Relaxed structures: I41/amd CaCrO4(100) on P-1 Te3SeO8(001)

2 cells of CaCrO4(100) on 3 of Te3SeO8(001), with [011] along [110]; the film is strained by +3.3% and +0.1% in the plane and −2.3% along its normal. The learned potential PET-MAD placed the film on the substrate, for up to three pairs of terminations. DFT then relaxed up to 6 Å on each side of the interface, with the rest of the substrate held and the rest of the film rigid, and the same atoms of each slab alone.

The interface (20 Ca, 20 Cr, 176 O, 12 Se and 36 Te atoms), relaxed in r2SCAN+rVV10:
264
Lattice="7.1945 6.4616 0 -7.2652 6.4616 0 0 0 53.76" pbc="T T F"
O -5.467 7.445 7.404
O -0.647 7.445 7.404
O 4.173 7.445 7.404
Se -1.789 2.131 7.675
Se -4.235 8.593 7.675
Se 0.585 8.593 7.675
O -2.673 3.495 8.233
O 2.147 3.495 8.233
O -0.298 9.957 8.233
O -4.908 5.043 8.805
O -0.088 5.043 8.805
O 4.732 5.043 8.805
Te -6.501 6.082 8.763
Te -1.681 6.082 8.763
Te 3.139 6.082 8.763
O -1.019 1.571 9.077
O -3.465 8.032 9.077
O 1.355 8.032 9.077
Te -3.919 3.761 10.053
Te 0.901 3.761 10.053
Te -1.545 10.222 10.053
O -5.982 7.267 10.197
O -1.162 7.267 10.197
O 3.658 7.267 10.197
O -2.637 5.163 10.313
O 2.183 5.163 10.313
O -0.263 11.625 10.313
Te -4.441 7.464 11.407
Te 0.379 7.464 11.407
Te 5.199 7.464 11.407
O -2.482 2.853 11.455
O 2.338 2.853 11.455
O -0.107 9.314 11.455
O -4.779 4.709 11.624
O 0.04 4.709 11.624
O 4.86 4.709 11.624
O -5.572 6.943 12.876
O -0.752 6.943 12.876
O 4.068 6.943 12.876
O -0.581 2.311 12.998
O -3.027 8.773 12.998
O 1.793 8.773 12.998
Te -1.088 4.142 13.077
Te 3.732 4.142 13.077
Te 1.287 10.604 13.077
O -2.908 6.478 14.164
O 1.912 6.478 14.164
O 6.732 6.478 14.164
O -4.37 4.356 14.264
O 0.45 4.356 14.264
O -1.995 10.817 14.264
Te 0.82 1.391 14.432
Te -1.626 7.853 14.432
Te 3.194 7.853 14.432
O -2.06 3.561 15.389
O 2.76 3.561 15.389
O 0.315 10.023 15.389
O -5.448 6.553 15.638
O -0.628 6.553 15.638
O 4.191 6.553 15.638
Te -3.853 5.529 15.689
Te 0.967 5.529 15.689
Te 5.787 5.529 15.689
O -0.425 1.631 16.273
O -2.871 8.092 16.273
O 1.949 8.092 16.273
Se -1.323 3.005 16.824
Se -3.768 9.466 16.824
Se 1.052 9.466 16.824
O -0.074 4.161 17.068
O -2.519 10.622 17.068
O 2.301 10.622 17.068
O -2.829 5.749 18.577
O 1.991 5.749 18.577
O -0.454 12.21 18.577
Se -6.4 6.904 18.821
Se -1.58 6.904 18.821
Se 3.24 6.904 18.821
O -0.032 1.817 19.372
O -2.477 8.279 19.372
O 2.343 8.279 19.372
O -2.274 3.357 20.007
O 2.546 3.357 20.007
Te -3.87 4.381 19.956
Te 0.95 4.381 19.956
O 0.101 9.818 20.007
Te -1.495 10.842 19.956
O -5.663 6.348 20.256
O -0.843 6.348 20.256
O 3.977 6.348 20.256
Te -1.277 2.057 21.212
Te -3.722 8.518 21.212
Te 1.098 8.518 21.212
O -3.353 5.554 21.381
O 1.467 5.554 21.381
O -0.978 12.015 21.381
O 0.006 3.431 21.481
O -2.44 9.893 21.481
O 2.38 9.893 21.481
O 0.124 1.137 22.646
Te -1.815 5.767 22.567
Te 3.005 5.767 22.567
O -2.321 7.598 22.646
O 2.499 7.598 22.646
Te 0.56 12.229 22.567
O -2.15 2.966 22.769
O 2.67 2.966 22.769
O 0.224 9.428 22.769
O -2.958 5.235 24.016
O 1.867 5.232 24.032
O -0.565 11.652 23.989
O 4.459 7.066 24.148
O -0.424 7.033 24.173
O -5.199 7.083 24.215
Te -0.904 8.896 24.226
Te 1.587 2.471 24.264
Te 3.943 8.904 24.264
O -0.219 4.606 25.335
O -5.152 4.799 25.316
O 4.568 4.803 25.275
O 0.643 9.111 25.404
O -4.149 9.157 25.445
O -1.726 2.596 25.496
Te 5.865 6.197 25.538
Te 0.964 6.115 25.596
Te -3.811 6.174 25.581
O 2.918 8.304 26.373
O -1.799 8.504 26.562
O 0.67 2.023 26.729
O -2.964 4.704 26.672
Te 3.686 3.925 26.846
O 2.054 4.905 26.82
Te 1.143 10.346 26.793
O -0.478 11.277 26.761
Te -1.275 3.9 26.866
O -0.636 6.216 27.111
O -5.1 6.387 27.342
O 4.669 6.476 27.265
Se 3.496 7.624 27.83
Se -1.28 7.629 27.924
Se 1.493 1.354 28.035
O -4.394 8.806 28.253
O 0.144 8.372 28.418
O 4.44 8.86 28.468
O -3.158 5.114 29.533
O 3.903 4.965 29.599
O 0.378 5.276 29.573
O 0.337 11.775 29.55
O -0.926 3.241 30.783
Cr -3.228 6.054 30.831
O -4.576 7.027 30.801
O 5.289 6.955 30.803
O -1.96 7.124 30.839
Ca 3.982 9.294 30.834
O -1 9.797 30.811
O 1.629 9.762 30.789
Cr 0.32 10.781 30.822
O 1.653 3.296 30.91
Cr 0.344 4.302 30.858
Cr 3.967 5.979 30.865
O 2.686 7.028 30.852
Ca 0.389 7.575 30.855
Ca -3.341 9.274 30.881
Ca 0.362 1.026 31.006
O -3.199 5.002 32.108
O 0.262 5.342 32.137
O 0.31 11.802 32.129
O 3.996 4.973 32.168
O 0.379 8.174 33.131
O -3.316 8.633 33.135
O 3.949 8.634 33.129
O 0.384 1.695 33.163
O 1.641 3.837 34.319
O -4.545 6.504 34.323
O 2.69 6.513 34.313
O 1.62 10.296 34.322
Cr 0.426 2.74 34.438
Ca 3.969 4.342 34.398
Ca -3.256 4.355 34.367
Ca 0.365 6 34.376
Cr -3.33 7.605 34.422
Cr 3.91 7.609 34.419
Cr 0.404 9.196 34.423
Ca 0.326 12.436 34.389
O -0.95 3.622 34.526
O -1.952 6.721 34.494
O 5.282 6.716 34.503
O -0.973 10.084 34.503
O 0.677 1.751 35.72
O 0.642 8.213 35.72
O -3.559 8.588 35.721
O 3.67 8.588 35.721
O -2.956 4.982 36.604
O 4.274 4.982 36.604
O 0.076 5.356 36.604
O 0.04 11.817 36.604
Ca 0.293 1.023 37.925
Ca -3.134 2.856 37.924
O -0.706 3.123 37.927
O 1.857 3.781 37.925
Cr 0.349 4.394 37.925
Cr -3.228 5.945 37.925
Cr 4.002 5.945 37.925
O -4.737 6.557 37.924
O 2.493 6.557 37.924
O -2.175 7.217 37.926
O 5.055 7.217 37.926
Ca 0.257 7.485 37.925
Ca -3.169 9.317 37.924
O -0.742 9.585 37.927
O 1.821 10.242 37.925
Cr 0.313 10.855 37.925
O -2.955 4.982 39.245
O 4.274 4.982 39.245
O 0.073 5.357 39.246
O 0.038 11.819 39.246
O 0.677 1.752 40.128
O 0.642 8.213 40.128
O -3.557 8.586 40.129
O 3.673 8.586 40.129
O -0.927 3.628 41.339
O -1.954 6.709 41.338
O 5.276 6.709 41.338
O -0.962 10.089 41.339
Cr 0.441 2.731 41.425
Cr -3.322 7.607 41.424
Cr 3.908 7.607 41.424
Cr 0.406 9.192 41.425
O 1.666 3.818 41.536
Ca -3.241 4.367 41.476
Ca 3.989 4.367 41.476
Ca 0.36 5.969 41.475
O -4.547 6.519 41.533
O 2.683 6.519 41.533
O 1.631 10.28 41.536
Ca 0.324 12.43 41.475
O 0.392 1.697 42.709
O 0.356 8.158 42.709
O -3.275 8.639 42.711
O 3.955 8.639 42.711
O -3.179 5.026 43.732
O 4.051 5.026 43.732
O 0.301 5.31 43.733
O 0.266 11.772 43.733
Ca 0.39 1.047 44.917
Ca 0.354 7.509 44.917
Ca -3.268 9.28 44.92
Ca 3.962 9.28 44.92
O -0.922 3.27 45.134
O 1.682 3.299 45.056
Cr 0.367 4.31 45.057
Cr -3.245 6.019 45.061
Cr 3.985 6.019 45.061
O -4.558 7.034 45.064
O 2.672 7.034 45.064
O -1.955 7.058 45.146
O 5.275 7.057 45.146
O -0.958 9.732 45.134
O 1.647 9.761 45.056
Cr 0.332 10.772 45.057
O -3.274 4.989 46.291
O 3.956 4.989 46.291
O 0.395 5.335 46.291
O 0.36 11.796 46.291

The strained slab of I41/amd CaCrO4(100) alone (20 Ca, 20 Cr and 80 O atoms), relaxed in r2SCAN+rVV10:
120
Lattice="7.1945 6.4616 0 -7.2652 6.4616 0 0 0 30.24" pbc="T T F"
O -3.262 4.999 6.759
O 3.968 4.999 6.759
O 0.4 5.332 6.758
O 0.365 11.794 6.758
O -0.917 3.271 7.924
O -1.945 7.062 7.922
O 5.285 7.062 7.922
O -0.952 9.733 7.925
O 1.686 3.295 7.998
Cr 0.373 4.311 7.995
Cr -3.235 6.023 7.994
Cr 3.995 6.023 7.994
O -4.548 7.038 7.995
O 2.682 7.038 7.995
O 1.651 9.757 7.998
Cr 0.338 10.772 7.995
Ca 0.401 1.039 8.121
Ca 0.366 7.5 8.121
Ca -3.263 9.294 8.121
Ca 3.967 9.294 8.121
O -3.174 5.021 9.318
O 4.056 5.022 9.318
O 0.312 5.314 9.317
O 0.277 11.775 9.318
O 0.406 1.694 10.336
O 0.37 8.156 10.336
O -3.273 8.642 10.336
O 3.957 8.642 10.336
O 1.666 3.824 11.51
O -4.533 6.513 11.511
O 2.697 6.513 11.511
O 1.631 10.286 11.51
Cr 0.446 2.731 11.619
Ca -3.24 4.362 11.568
Ca 3.99 4.362 11.568
Ca 0.373 5.975 11.569
Cr -3.313 7.607 11.621
Cr 3.917 7.607 11.621
Cr 0.411 9.192 11.619
Ca 0.337 12.436 11.569
O -0.926 3.622 11.705
O -1.941 6.716 11.706
O 5.289 6.716 11.707
O -0.962 10.083 11.705
O 0.685 1.751 12.916
O 0.649 8.212 12.916
O -3.552 8.588 12.917
O 3.678 8.588 12.917
O -2.948 4.982 13.799
O 4.282 4.982 13.799
O 0.083 5.355 13.8
O 0.048 11.817 13.8
Ca 0.3 1.023 15.121
Ca -3.126 2.855 15.12
O -0.699 3.123 15.123
O 1.864 3.78 15.12
Cr 0.356 4.394 15.121
Cr -3.221 5.945 15.12
Cr 4.009 5.945 15.12
O -4.73 6.557 15.12
O 2.5 6.557 15.12
O -2.167 7.217 15.121
O 5.063 7.217 15.121
Ca 0.265 7.485 15.121
Ca -3.162 9.317 15.12
O -0.734 9.585 15.123
O 1.829 10.242 15.12
Cr 0.321 10.855 15.121
O -2.948 4.982 16.44
O 4.282 4.982 16.44
O 0.081 5.357 16.441
O 0.045 11.818 16.441
O 0.685 1.751 17.324
O 0.649 8.213 17.324
O -3.549 8.586 17.324
O 3.68 8.586 17.324
O -0.919 3.627 18.535
O -1.946 6.709 18.533
O 5.284 6.709 18.533
O -0.955 10.089 18.535
Cr 0.449 2.73 18.62
Cr -3.314 7.606 18.62
Cr 3.916 7.606 18.62
Cr 0.413 9.192 18.62
O 1.674 3.818 18.731
Ca -3.233 4.367 18.671
Ca 3.997 4.367 18.671
Ca 0.367 5.968 18.671
O -4.54 6.519 18.728
O 2.69 6.519 18.728
O 1.638 10.28 18.731
Ca 0.332 12.43 18.671
O 0.399 1.696 19.904
O 0.364 8.158 19.904
O -3.267 8.638 19.906
O 3.963 8.638 19.906
O -3.172 5.026 20.928
O 4.058 5.026 20.928
O 0.308 5.31 20.928
O 0.273 11.771 20.928
Ca 0.397 1.047 22.112
Ca 0.361 7.508 22.112
Ca -3.261 9.28 22.116
Ca 3.969 9.279 22.116
O -0.915 3.27 22.33
O 1.69 3.299 22.251
Cr 0.374 4.31 22.252
Cr -3.238 6.018 22.257
Cr 3.992 6.018 22.257
O -4.55 7.034 22.26
O 2.68 7.034 22.26
O -1.948 7.057 22.342
O 5.282 7.057 22.342
O -0.95 9.731 22.33
O 1.654 9.76 22.251
Cr 0.339 10.772 22.252
O -3.266 4.988 23.486
O 3.963 4.988 23.486
O 0.402 5.335 23.486
O 0.367 11.796 23.486
